Relaxed structures from a DFT study of Se on As's site at the antiphase boundary on (110) in GaAs (F-43m); after sliding sideways from the ideal structure

They can include metastable forms, forms that only their symmetry keeps from distorting, and reference structures, such as a clean host or a free molecule. Many lattices were held, and may come from another functional. Learned potentials proposed many of the starting structures, and made any amorphous part.

A periodic cell with the fault and a point defect at one site (107 As, 108 Ga and 1 Se atoms, charge +1), relaxed in r2SCAN:
216
Lattice="0 11.3437 0 -12.0318 0 0 0 0 36.1827" pbc="T T T"
Ga -10.027 3.007 0.938
Ga -6.014 3.001 0.944
Ga -2.008 3.002 0.944
As -8.02 4.417 0.942
As -4.011 4.42 0.942
As -0.002 4.418 0.941
Ga -10.027 8.671 0.948
Ga -6.015 8.668 0.948
Ga -2.006 8.668 0.948
As -8.02 10.086 0.941
As -4.011 10.085 0.941
As -0.001 10.086 0.94
Ga -8.005 0.16 2.929
Ga -4.01 0.153 2.934
Ga -0.015 0.161 2.928
Ga -8.022 5.836 2.931
Ga -4.01 5.834 2.938
Ga 0 5.837 2.931
As -10.026 1.559 2.952
As -6.009 1.58 2.962
As -2.011 1.58 2.962
As -10.027 7.253 2.969
As -6.017 7.252 2.97
As -2.005 7.252 2.97
Ga -10.026 3.081 4.858
As -4.01 4.435 4.948
As -12.026 10.103 4.937
As -8.026 10.101 4.937
As -4.01 10.102 4.945
Ga -6.005 3.014 4.955
Ga -2.015 3.013 4.955
As -8.006 4.435 4.952
As -0.015 4.435 4.952
Ga -10.027 8.682 4.972
Ga -6.011 8.685 4.971
Ga -2.01 8.685 4.971
As -6.007 1.513 6.94
As -2.013 1.513 6.941
As -10.027 7.171 6.944
As -6.015 7.172 6.942
As -2.006 7.171 6.941
Ga -4.01 0.028 7.047
Se -10.026 1.525 6.961
Ga -8.021 5.721 7.051
Ga -4.01 5.712 7.05
Ga 0 5.719 7.051
Ga -7.936 11.319 7.055
Ga -0.082 11.322 7.055
Ga -7.992 4.227 8.944
Ga -4.01 4.22 8.947
Ga -0.028 4.225 8.944
As -6.015 8.427 9.047
As -2.006 8.427 9.046
Ga -12.021 9.871 8.985
Ga -8.032 9.871 8.987
Ga -4.01 9.888 8.95
As -10.025 2.786 9.109
As -6.009 2.752 9.056
As -2.011 2.751 9.057
As -10.027 8.415 9.056
Ga -6.008 1.237 11.032
Ga -2.013 1.236 11.032
As -12.03 5.492 11.049
As -8.024 5.493 11.05
As -4.011 5.497 11.044
Ga -10.027 6.904 11.037
Ga -6.015 6.909 11.025
Ga -2.006 6.909 11.024
As -4.011 11.162 11.048
Ga -10.026 1.205 11.055
As -8.013 11.165 11.062
As -0.008 11.164 11.061
As -10.027 2.681 13.023
As -6.013 2.675 13.025
As -2.009 2.674 13.025
As -10.027 8.344 13.029
As -6.016 8.341 13.025
As -2.007 8.34 13.025
Ga -8.016 4.091 13.059
Ga -4.011 4.096 13.055
Ga -0.007 4.091 13.058
Ga -8.02 9.755 13.066
Ga -4.011 9.76 13.057
Ga -0.003 9.754 13.065
Ga -10.028 1.25 15.043
Ga -6.015 1.253 15.044
Ga -2.008 1.253 15.044
As -0.001 5.508 15.05
Ga -10.027 6.922 15.047
Ga -6.016 6.923 15.045
Ga -2.007 6.923 15.045
As -4.011 11.178 15.049
As -8.021 5.508 15.051
As -4.011 5.507 15.051
As -8.021 11.181 15.051
As -0.002 11.18 15.05
As -10.027 2.671 17.046
As -6.016 2.671 17.049
As -2.006 2.671 17.049
As -10.027 8.344 17.049
As -6.017 8.344 17.048
As -2.006 8.344 17.048
Ga -8.021 4.087 17.053
Ga -4.011 4.088 17.054
Ga -0.001 4.087 17.052
Ga -8.022 9.76 17.055
Ga -4.011 9.76 17.054
Ga -0.001 9.76 17.054
As -8.022 5.508 19.046
As -4.012 5.509 19.046
As -0.001 5.508 19.045
As -8.022 11.181 19.047
As -4.011 11.181 19.047
As -0.001 11.18 19.046
Ga -10.027 1.251 19.062
Ga -6.017 1.253 19.064
Ga -2.006 1.252 19.063
Ga -10.028 6.924 19.063
Ga -6.017 6.924 19.063
Ga -2.006 6.924 19.062
Ga -8.022 4.09 21.046
Ga -4.012 4.09 21.046
Ga -0.001 4.089 21.046
Ga -8.022 9.762 21.047
Ga -4.012 9.762 21.046
Ga -0.001 9.761 21.047
As -10.027 2.674 21.069
As -6.017 2.674 21.071
As -2.007 2.674 21.07
As -10.027 8.345 21.07
As -6.017 8.346 21.07
As -2.006 8.346 21.07
As -8.023 5.496 23.045
As -4.012 5.496 23.045
As -0.001 5.496 23.044
As -8.023 11.168 23.045
As -4.012 11.168 23.045
As -0.001 11.168 23.044
Ga -10.028 1.234 23.071
Ga -6.017 1.233 23.072
Ga -2.007 1.234 23.071
Ga -10.028 6.905 23.072
Ga -6.017 6.905 23.072
Ga -2.006 6.905 23.071
As -10.027 2.758 25.035
As -6.017 2.758 25.035
As -2.007 2.758 25.035
As -10.027 8.429 25.036
As -6.017 8.429 25.036
As -2.007 8.43 25.035
Ga -8.022 4.212 25.142
Ga -4.012 4.212 25.142
Ga -0.001 4.211 25.141
Ga -8.022 9.884 25.142
Ga -4.012 9.884 25.142
Ga -0.001 9.883 25.142
Ga -8.022 0.044 27.031
Ga -4.012 0.044 27.031
Ga -0.001 0.044 27.03
Ga -8.022 5.716 27.031
Ga -4.012 5.716 27.031
Ga -0.001 5.716 27.03
As -10.028 1.498 27.138
As -6.017 1.498 27.138
As -2.006 1.498 27.137
As -10.028 7.17 27.138
As -6.017 7.17 27.138
As -2.006 7.17 27.138
Ga -10.027 3.022 29.101
Ga -6.017 3.022 29.101
Ga -2.006 3.022 29.101
As -8.022 4.431 29.129
As -4.011 4.431 29.128
As -0.001 4.431 29.128
Ga -10.027 8.693 29.102
Ga -6.017 8.693 29.101
Ga -2.006 8.693 29.101
As -8.022 10.103 29.129
As -4.011 10.103 29.128
As -0.001 10.102 29.128
Ga -8.022 0.164 31.127
Ga -4.011 0.164 31.126
Ga -0.001 0.165 31.126
As -10.027 1.58 31.103
As -6.016 1.58 31.102
As -2.006 1.58 31.102
Ga -8.022 5.836 31.127
Ga -4.011 5.836 31.126
Ga -0.001 5.836 31.126
As -10.027 7.252 31.104
As -6.017 7.252 31.103
As -2.006 7.252 31.103
Ga -10.027 3.002 33.11
Ga -6.016 3 33.109
Ga -2.006 3.001 33.109
As -8.021 4.416 33.128
As -4.011 4.416 33.127
As -0.001 4.416 33.127
Ga -10.027 8.674 33.111
Ga -6.016 8.672 33.11
Ga -2.006 8.673 33.11
As -8.021 10.089 33.127
As -4.011 10.088 33.126
As -0.001 10.089 33.127
Ga -8.02 0.164 35.12
Ga -4.011 0.162 35.12
Ga -0.002 0.165 35.119
As -10.027 1.58 35.125
As -6.015 1.582 35.125
As -2.007 1.581 35.125
Ga -8.022 5.837 35.119
Ga -4.011 5.836 35.119
Ga 0 5.838 35.118
As -10.027 7.254 35.126
As -6.016 7.253 35.125
As -2.006 7.253 35.125

A periodic cell with the fault and a point defect at one site (107 As, 108 Ga and 1 Se atoms, charge +1), relaxed in r2SCAN:
216
Lattice="0 11.3437 0 -12.0318 0 0 0 0 36.1827" pbc="T T T"
Ga -10.014 3 0.944
Ga -6.017 2.991 0.949
Ga -2.019 2.999 0.944
As -8.016 4.416 0.939
As -4.017 4.416 0.939
As -0.001 4.402 0.94
Ga -10.028 8.672 0.947
Ga -2.005 8.672 0.947
As -8.023 10.088 0.947
As -4.01 10.088 0.947
As -0.001 10.09 0.945
Ga -6.016 8.67 0.953
Ga -8.015 0.154 2.945
Ga -4.018 0.154 2.946
Ga -0.001 0.15 2.946
Ga -8.014 5.827 2.93
Ga -4.021 5.827 2.93
Ga -0.001 5.892 2.861
As -10.031 1.576 2.96
As -6.017 1.58 2.972
As -2.002 1.575 2.96
As -10.014 7.255 2.98
As -6.017 7.254 2.973
As -2.02 7.255 2.981
Se -0.002 4.419 4.94
Ga -9.935 2.954 4.977
Ga -6.017 3.003 4.978
Ga -2.099 2.955 4.976
As -8.013 4.45 4.955
As -4.022 4.45 4.954
Ga -10.028 8.699 4.978
Ga -6.018 8.686 4.977
Ga -2.007 8.699 4.978
As -8.021 10.103 4.952
As -4.014 10.102 4.952
As -0.001 10.105 4.954
As -10.017 7.176 6.94
As -6.018 7.176 6.948
As -2.019 7.176 6.939
As -10.035 1.493 6.961
As -6.018 1.499 6.95
As -2 1.493 6.961
Ga -8.017 0.036 7.054
Ga -4.018 0.036 7.054
Ga -0.002 0.027 7.06
Ga -8.016 5.713 7.07
Ga -4.02 5.713 7.07
Ga -0.002 5.753 7.137
Ga -8.016 4.215 8.96
Ga -4.02 4.215 8.96
Ga -0.002 4.178 8.971
Ga -8.025 9.886 8.953
Ga -4.011 9.886 8.952
Ga -0.002 9.882 8.959
As -10.019 2.754 9.061
As -6.018 2.752 9.057
As -2.017 2.754 9.061
As -10.03 8.425 9.053
As -6.018 8.432 9.053
As -2.005 8.425 9.053
Ga -10.027 1.228 11.035
Ga -6.018 1.232 11.029
Ga -2.009 1.228 11.035
As -0.002 5.497 11.042
Ga -10.026 6.905 11.029
Ga -6.018 6.911 11.028
Ga -2.01 6.904 11.028
As -8.023 11.164 11.048
As -4.013 11.164 11.048
As -0.002 11.165 11.049
As -8.021 5.497 11.05
As -4.015 5.497 11.05
As -10.028 2.675 13.023
As -6.018 2.672 13.023
As -2.008 2.675 13.023
As -10.029 8.345 13.022
As -6.018 8.346 13.024
As -2.007 8.344 13.022
Ga -8.021 4.09 13.056
Ga -4.014 4.09 13.056
Ga -0.002 4.089 13.051
Ga -8.023 9.761 13.055
Ga -4.012 9.761 13.055
Ga -0.002 9.76 13.056
Ga -10.028 1.253 15.041
Ga -6.017 1.252 15.04
Ga -2.006 1.253 15.041
As -8.023 5.508 15.048
As -4.012 5.508 15.048
As -0.002 5.508 15.044
Ga -10.028 6.924 15.04
Ga -6.017 6.924 15.041
Ga -2.007 6.924 15.04
As -8.023 11.18 15.047
As -4.011 11.18 15.047
As -0.002 11.18 15.047
As -10.028 2.672 17.046
As -6.017 2.672 17.045
As -2.006 2.672 17.046
Ga -0.001 4.089 17.048
As -10.028 8.343 17.046
As -6.017 8.344 17.045
As -2.006 8.343 17.045
Ga -8.023 9.76 17.049
Ga -4.011 9.76 17.05
Ga -0.001 9.76 17.05
Ga -8.022 4.089 17.05
Ga -4.012 4.089 17.05
As -8.021 5.509 19.044
As -4.011 5.509 19.044
As 0 5.509 19.043
As -8.022 11.181 19.044
As -4.011 11.181 19.044
As 0 11.18 19.045
Ga -10.027 1.253 19.059
Ga -6.016 1.253 19.058
Ga -2.005 1.253 19.059
Ga -10.027 6.925 19.059
Ga -6.016 6.925 19.059
Ga -2.005 6.925 19.059
Ga -8.02 4.091 21.043
Ga -4.01 4.091 21.043
Ga 0 4.09 21.043
Ga -8.021 9.762 21.043
Ga -4.01 9.762 21.043
Ga 0 9.762 21.044
As -10.026 2.675 21.068
As -6.015 2.674 21.068
As -2.005 2.675 21.068
As -10.026 8.346 21.068
As -6.015 8.346 21.068
As -2.005 8.346 21.068
As -8.02 5.496 23.043
As -4.01 5.496 23.043
As 0.001 5.497 23.043
As -8.021 11.168 23.043
As -4.01 11.168 23.043
As 0.001 11.169 23.043
Ga -10.025 1.235 23.069
Ga -6.015 1.234 23.069
Ga -2.005 1.235 23.069
Ga -10.025 6.906 23.069
Ga -6.015 6.906 23.069
Ga -2.005 6.906 23.069
As -10.025 2.758 25.035
As -6.015 2.758 25.034
As -2.005 2.759 25.035
As -10.025 8.43 25.035
As -6.015 8.43 25.034
As -2.004 8.43 25.034
Ga -8.02 4.213 25.14
Ga -4.01 4.213 25.14
Ga 0.001 4.212 25.14
Ga -8.02 9.885 25.14
Ga -4.01 9.885 25.14
Ga 0.001 9.884 25.14
Ga -8.02 0.045 27.029
Ga -4.01 0.045 27.029
Ga 0.001 0.045 27.028
Ga -8.02 5.718 27.028
Ga -4.01 5.718 27.028
Ga 0.001 5.717 27.029
As -10.026 1.5 27.138
As -6.015 1.5 27.137
As -2.004 1.5 27.138
As -10.025 7.172 27.138
As -6.015 7.172 27.137
As -2.004 7.172 27.138
Ga -10.026 3.023 29.1
Ga -6.015 3.023 29.099
Ga -2.005 3.024 29.1
As -8.02 4.433 29.128
As -4.01 4.433 29.128
As 0.001 4.433 29.13
Ga -10.026 8.695 29.1
Ga -6.015 8.696 29.1
Ga -2.004 8.695 29.1
As -8.021 10.105 29.129
As -4.01 10.105 29.129
As 0.001 10.105 29.129
Ga -8.021 0.166 31.126
Ga -4.01 0.166 31.126
Ga 0 0.167 31.125
As -10.026 1.583 31.104
As -6.015 1.582 31.103
As -2.005 1.583 31.104
Ga -8.02 5.838 31.125
Ga -4.01 5.838 31.125
Ga 0 5.838 31.127
As -10.026 7.254 31.104
As -6.015 7.254 31.103
As -2.005 7.254 31.104
Ga -10.025 3.003 33.11
Ga -6.016 3 33.11
Ga -2.006 3.003 33.11
As -8.02 4.418 33.127
As -4.012 4.418 33.127
As 0 4.418 33.131
Ga -10.027 8.675 33.11
Ga -6.016 8.674 33.109
Ga -2.005 8.675 33.11
As -8.021 10.089 33.128
As -4.01 10.089 33.128
As 0 10.091 33.128
Ga -8.021 0.161 35.122
Ga -4.011 0.161 35.122
Ga 0 0.165 35.121
As -10.026 1.581 35.126
As -6.016 1.578 35.127
As -2.006 1.581 35.126
Ga -8.019 5.838 35.117
Ga -4.013 5.838 35.117
Ga 0 5.843 35.118
As -10.025 7.254 35.128
As -6.016 7.257 35.127
As -2.007 7.254 35.128

A periodic cell with the fault and a point defect at one site (107 As, 108 Ga and 1 Se atoms, charge +1), relaxed in r2SCAN:
216
Lattice="0 11.3437 0 -12.0318 0 0 0 0 36.1827" pbc="T T T"
Ga -6.005 2.987 0.943
Ga -2.015 2.988 0.943
Ga -10.026 3.052 0.865
As -4.01 4.416 0.947
As -12.026 10.081 0.932
As -8.027 10.08 0.931
As -4.01 10.082 0.945
As -8.006 4.415 0.954
As -0.014 4.416 0.954
Ga -10.027 8.653 0.958
Ga -6.011 8.658 0.96
Ga -2.01 8.659 0.96
Ga -7.933 0.094 2.947
Ga -4.009 0.141 2.948
Ga -0.083 0.097 2.947
Ga -8.022 5.835 2.949
Ga -4.01 5.825 2.95
Se -10.025 1.577 2.975
As -6.005 1.591 2.976
As -2.013 1.592 2.976
Ga 0.001 5.836 2.951
As -10.027 7.248 2.977
As -6.015 7.246 2.978
As -2.006 7.247 2.979
As -8.006 4.429 4.95
Ga -6.006 3.009 4.997
Ga -2.015 3.009 4.997
As -4.01 4.431 4.957
As -0.014 4.429 4.95
Ga -10.026 8.676 4.983
Ga -6.01 8.684 4.98
Ga -2.009 8.685 4.981
As -12.023 10.1 4.97
As -8.028 10.099 4.971
As -4.01 10.102 4.959
Ga -10.026 3.073 5.077
As -6.017 7.171 6.947
As -2.004 7.171 6.947
As -10.026 1.478 6.963
As -6.009 1.498 6.958
As -2.01 1.498 6.958
As -10.026 7.168 6.952
Ga -8.006 0.041 7.073
Ga -4.01 0.034 7.066
Ga -0.014 0.04 7.074
Ga -8.02 5.713 7.066
Ga -4.01 5.714 7.06
Ga 0 5.713 7.066
Ga -8.017 4.214 8.958
Ga -4.01 4.219 8.957
Ga -0.003 4.212 8.958
Ga -8.02 9.879 8.961
Ga -4.01 9.88 8.957
Ga -0.001 9.878 8.961
As -10.026 2.761 9.055
As -6.013 2.76 9.059
As -2.008 2.759 9.059
As -10.026 8.427 9.055
As -6.016 8.425 9.054
As -2.005 8.425 9.054
Ga -10.027 1.234 11.03
Ga -6.014 1.236 11.03
Ga -2.007 1.236 11.03
As -8.022 5.497 11.049
As 0.001 5.497 11.049
Ga -10.027 6.906 11.03
Ga -6.016 6.906 11.029
Ga -2.005 6.906 11.029
As -8.02 11.17 11.048
As -4.011 11.167 11.047
As -0.001 11.17 11.047
As -4.01 5.498 11.05
As -10.027 2.677 13.022
As -6.016 2.676 13.024
As -2.006 2.676 13.024
As -10.027 8.349 13.022
As -6.016 8.349 13.021
As -2.005 8.349 13.022
Ga -8.021 4.092 13.055
Ga -4.011 4.092 13.055
Ga -0.001 4.092 13.054
Ga -8.021 9.765 13.055
Ga -4.011 9.764 13.054
Ga 0 9.765 13.054
Ga -10.027 1.255 15.039
Ga -6.016 1.255 15.04
Ga -2.006 1.256 15.04
As -8.022 5.512 15.047
As -4.011 5.512 15.047
As 0 5.512 15.047
Ga -10.027 6.928 15.038
Ga -6.017 6.928 15.038
Ga -2.005 6.928 15.038
As -8.022 11.184 15.047
As -4.011 11.183 15.047
As -0.001 11.183 15.047
As -10.027 2.675 17.045
As -6.017 2.676 17.045
As -2.006 2.675 17.046
Ga -8.022 4.092 17.048
Ga -4.011 4.092 17.048
Ga -0.001 4.092 17.048
As -10.027 8.346 17.045
As -6.017 8.347 17.044
As -2.006 8.347 17.045
Ga -8.023 9.763 17.048
Ga -4.011 9.763 17.048
Ga -0.001 9.763 17.048
As -8.022 5.512 19.043
As -4.011 5.513 19.043
As -0.001 5.512 19.043
As -8.022 11.184 19.043
As -4.012 11.184 19.043
As -0.001 11.184 19.043
Ga -10.028 1.256 19.057
Ga -6.017 1.256 19.056
Ga -2.006 1.256 19.057
Ga -10.027 6.928 19.057
Ga -6.017 6.928 19.056
Ga -2.006 6.928 19.057
Ga -8.022 4.093 21.04
Ga -4.012 4.093 21.04
Ga -0.001 4.093 21.041
Ga -8.022 9.765 21.04
Ga -4.012 9.765 21.04
Ga -0.001 9.765 21.041
As -10.027 2.678 21.067
As -6.017 2.677 21.067
As -2.006 2.677 21.067
As -10.027 8.349 21.067
As -6.017 8.349 21.067
As -2.006 8.349 21.067
As -8.022 5.498 23.042
As -4.011 5.499 23.041
As -0.001 5.499 23.041
As -8.022 11.17 23.042
As -4.011 11.17 23.042
As -0.001 11.171 23.041
Ga -10.027 1.236 23.066
Ga -6.017 1.235 23.065
Ga -2.006 1.236 23.065
Ga -10.027 6.908 23.066
Ga -6.017 6.907 23.065
Ga -2.006 6.908 23.066
As -10.027 2.759 25.033
As -6.017 2.759 25.032
As -2.007 2.759 25.032
As -10.027 8.431 25.033
As -6.017 8.431 25.032
As -2.007 8.431 25.033
Ga -8.022 4.213 25.137
Ga -4.012 4.214 25.136
Ga -0.001 4.213 25.136
Ga -8.022 9.885 25.136
Ga -4.012 9.885 25.136
Ga -0.001 9.884 25.136
Ga -8.022 0.045 27.025
Ga -4.012 0.045 27.025
Ga -0.001 0.045 27.024
Ga -8.022 5.716 27.026
Ga -4.012 5.717 27.025
Ga -0.001 5.716 27.025
As -10.028 1.498 27.135
As -6.017 1.499 27.134
As -2.007 1.499 27.134
As -10.028 7.171 27.135
As -6.017 7.171 27.135
As -2.006 7.171 27.135
Ga -10.027 3.021 29.097
Ga -6.016 3.021 29.096
Ga -2.007 3.021 29.096
As -8.022 4.43 29.126
As -4.011 4.431 29.125
As -0.001 4.43 29.125
Ga -10.027 8.694 29.097
Ga -6.017 8.693 29.097
Ga -2.006 8.693 29.097
As -8.022 10.103 29.125
As -4.012 10.102 29.125
As -0.001 10.103 29.125
Ga -8.021 0.163 31.122
Ga -4.012 0.16 31.123
Ga -0.003 0.163 31.121
As -10.028 1.577 31.103
As -6.015 1.579 31.1
As -2.008 1.579 31.1
Ga -8.022 5.835 31.121
Ga -4.011 5.835 31.122
Ga -0.001 5.836 31.121
As -10.027 7.251 31.101
As -6.017 7.251 31.101
As -2.006 7.251 31.101
Ga -10.027 3.005 33.102
Ga -6.014 2.999 33.104
Ga -2.008 3 33.104
As -8.02 4.415 33.125
As -4.011 4.418 33.126
As -0.002 4.415 33.125
Ga -10.027 8.669 33.108
Ga -6.017 8.665 33.109
Ga -2.006 8.666 33.109
As -8.021 10.084 33.124
As -4.011 10.082 33.126
As -0.001 10.085 33.124
Ga -8.008 0.16 35.113
Ga -4.011 0.151 35.12
Ga -0.014 0.161 35.112
As -10.027 1.562 35.116
As -6.01 1.578 35.12
As -2.012 1.579 35.12
Ga -8.023 5.831 35.118
Ga -4.011 5.831 35.123
Ga 0.001 5.832 35.117
As -6.018 7.25 35.13
As -10.027 7.25 35.127
As -2.004 7.25 35.13

A periodic cell with the fault and a point defect at one site (107 As, 108 Ga and 1 Se atoms, charge +1), relaxed in r2SCAN:
216
Lattice="0 11.3437 0 -12.0318 0 0 0 0 36.1827" pbc="T T T"
Ga -9.938 2.928 0.963
Ga -2.093 2.928 0.963
Ga -6.016 2.976 0.964
As -8.012 4.426 0.95
As -4.02 4.427 0.95
Se -0.001 4.409 0.951
Ga -10.027 8.671 0.963
Ga -6.016 8.659 0.963
Ga -2.005 8.671 0.963
As -8.02 10.081 0.95
As -4.012 10.081 0.95
As 0 10.082 0.951
Ga -8.015 0.149 2.953
Ga -4.016 0.149 2.952
Ga 0 0.144 2.954
As -10.031 1.57 2.992
As -6.015 1.574 2.982
As -2 1.57 2.993
Ga -8.012 5.821 2.968
Ga -4.02 5.821 2.968
Ga 0 5.885 3.043
As -6.016 7.249 2.98
As -10.012 7.251 2.974
As -2.02 7.25 2.974
Ga -10.012 3.014 4.998
Ga -6.015 3.007 4.992
Ga -2.019 3.014 4.998
As -8.015 4.426 4.965
As -4.016 4.426 4.965
As 0 4.407 4.965
Ga -10.026 8.689 4.994
Ga -6.015 8.688 4.988
Ga -2.005 8.689 4.994
As -8.022 10.099 4.957
As -4.009 10.1 4.957
As 0 10.098 4.959
As -10.026 1.493 6.954
As -6.016 1.492 6.953
As -2.006 1.492 6.954
As -10.025 7.167 6.951
As -6.015 7.172 6.952
As -2.006 7.167 6.951
Ga -8.02 0.036 7.063
Ga -4.011 0.036 7.063
Ga 0 0.038 7.065
Ga -8.017 5.714 7.068
Ga -4.014 5.714 7.068
Ga 0 5.716 7.066
Ga -8.019 4.211 8.956
Ga -4.012 4.211 8.956
Ga 0 4.206 8.953
Ga -8.021 9.881 8.955
Ga -4.01 9.881 8.955
Ga 0 9.881 8.955
As -10.025 2.756 9.054
As -6.016 2.754 9.055
As -2.006 2.756 9.054
As -10.026 8.427 9.055
As -6.016 8.428 9.056
As -2.005 8.427 9.054
Ga -10.026 1.234 11.027
Ga -6.016 1.233 11.027
Ga -2.005 1.234 11.027
As -8.021 5.496 11.047
As -4.01 5.496 11.047
As 0 5.496 11.043
Ga -10.026 6.905 11.026
Ga -6.016 6.906 11.027
Ga -2.005 6.905 11.026
As -8.021 11.168 11.046
As -4.01 11.168 11.046
As 0 11.168 11.045
As -10.026 2.677 13.02
As -6.015 2.676 13.02
As -2.005 2.677 13.02
Ga 0 4.093 13.05
As -10.027 8.348 13.02
As -6.016 8.349 13.021
As -2.004 8.348 13.02
Ga -8.021 4.092 13.052
Ga -4.01 4.092 13.052
Ga -8.021 9.764 13.052
Ga -4.01 9.764 13.052
Ga 0 9.765 13.051
Ga -10.027 1.257 15.036
Ga -6.016 1.256 15.036
Ga -2.005 1.257 15.036
As -8.021 5.513 15.045
As -4.01 5.513 15.045
As 0 5.513 15.044
Ga -10.026 6.929 15.036
Ga -6.016 6.929 15.036
Ga -2.005 6.929 15.036
As -8.021 11.185 15.045
As -4.01 11.185 15.045
As 0 11.185 15.045
As -10.026 2.677 17.043
As -6.015 2.678 17.042
As -2.005 2.677 17.043
Ga -8.021 4.094 17.045
Ga -4.01 4.094 17.045
Ga 0 4.094 17.044
As -10.026 8.349 17.044
As -2.005 8.349 17.044
As -6.016 8.35 17.043
Ga -8.022 9.766 17.045
Ga -4.01 9.766 17.045
Ga 0 9.766 17.045
As -8.021 5.515 19.041
As -4.01 5.515 19.042
As 0 5.515 19.041
As -8.021 11.187 19.041
As -4.01 11.187 19.041
As 0 11.187 19.041
Ga -10.026 1.259 19.054
Ga -6.016 1.259 19.053
Ga -2.005 1.259 19.054
Ga -10.026 6.93 19.054
Ga -6.016 6.931 19.053
Ga -2.005 6.93 19.054
Ga -8.021 4.096 21.038
Ga -4.011 4.096 21.038
Ga 0 4.097 21.038
Ga -8.021 9.768 21.038
Ga -4.01 9.768 21.038
Ga 0 9.769 21.038
As -10.026 2.681 21.066
As -6.015 2.68 21.065
As -2.005 2.681 21.066
As -10.026 8.352 21.066
As -6.016 8.352 21.065
As -2.005 8.353 21.066
As -8.021 5.501 23.04
As -4.01 5.502 23.04
As 0 5.502 23.041
As -8.021 11.173 23.04
As -4.01 11.173 23.04
As 0 11.174 23.04
Ga -10.026 1.239 23.063
Ga -6.016 1.238 23.062
Ga -2.005 1.239 23.063
Ga -10.026 6.911 23.063
Ga -6.016 6.911 23.062
Ga -2.005 6.911 23.063
As -10.026 2.761 25.032
As -6.016 2.761 25.031
As -2.006 2.762 25.032
As -10.026 8.433 25.032
As -6.016 8.433 25.031
As -2.006 8.433 25.032
Ga -8.021 4.216 25.133
Ga -4.011 4.216 25.133
Ga 0 4.214 25.134
Ga -8.021 9.887 25.134
Ga -4.011 9.888 25.134
Ga 0 9.887 25.134
Ga -8.022 0.046 27.024
Ga -4.011 0.046 27.024
Ga 0 0.046 27.023
Ga -8.021 5.718 27.023
Ga -4.012 5.718 27.023
Ga 0 5.717 27.025
As -10.027 1.501 27.134
As -6.016 1.5 27.133
As -2.006 1.501 27.134
As -10.027 7.172 27.134
As -6.016 7.173 27.133
As -2.006 7.172 27.134
Ga -10.026 3.021 29.096
Ga -6.017 3.019 29.096
Ga -2.007 3.022 29.095
As -8.021 4.431 29.124
As -4.012 4.431 29.124
As -0.001 4.43 29.128
Ga -10.027 8.694 29.094
Ga -6.016 8.694 29.095
Ga -2.006 8.694 29.095
As -8.022 10.102 29.125
As -4.011 10.103 29.125
As -0.001 10.103 29.125
Ga -8.022 0.158 31.123
Ga -4.011 0.158 31.123
Ga -0.001 0.161 31.122
As -10.027 1.577 31.1
As -6.016 1.574 31.1
As -2.007 1.577 31.1
Ga -8.019 5.835 31.119
Ga -4.014 5.835 31.118
Ga -0.001 5.84 31.119
As -10.026 7.251 31.101
As -6.016 7.254 31.102
As -2.008 7.251 31.101
Ga -10.014 2.997 33.103
Ga -6.017 2.987 33.108
Ga -2.019 2.996 33.102
As -8.016 4.413 33.122
As -4.017 4.413 33.121
As -0.001 4.398 33.122
Ga -10.028 8.669 33.106
Ga -6.016 8.667 33.112
Ga -2.005 8.669 33.106
As -8.023 10.085 33.131
As -4.01 10.085 33.131
As -0.001 10.085 33.127
Ga -0.001 5.888 35.043
Ga 0 0.145 35.129
Ga -8.016 0.151 35.131
Ga -4.017 0.151 35.131
As -10.032 1.573 35.117
As -6.016 1.577 35.129
As -2 1.573 35.116
Ga -8.012 5.823 35.115
Ga -4.021 5.823 35.114
As -10.013 7.252 35.137
As -6.016 7.251 35.13
As -2.02 7.252 35.137
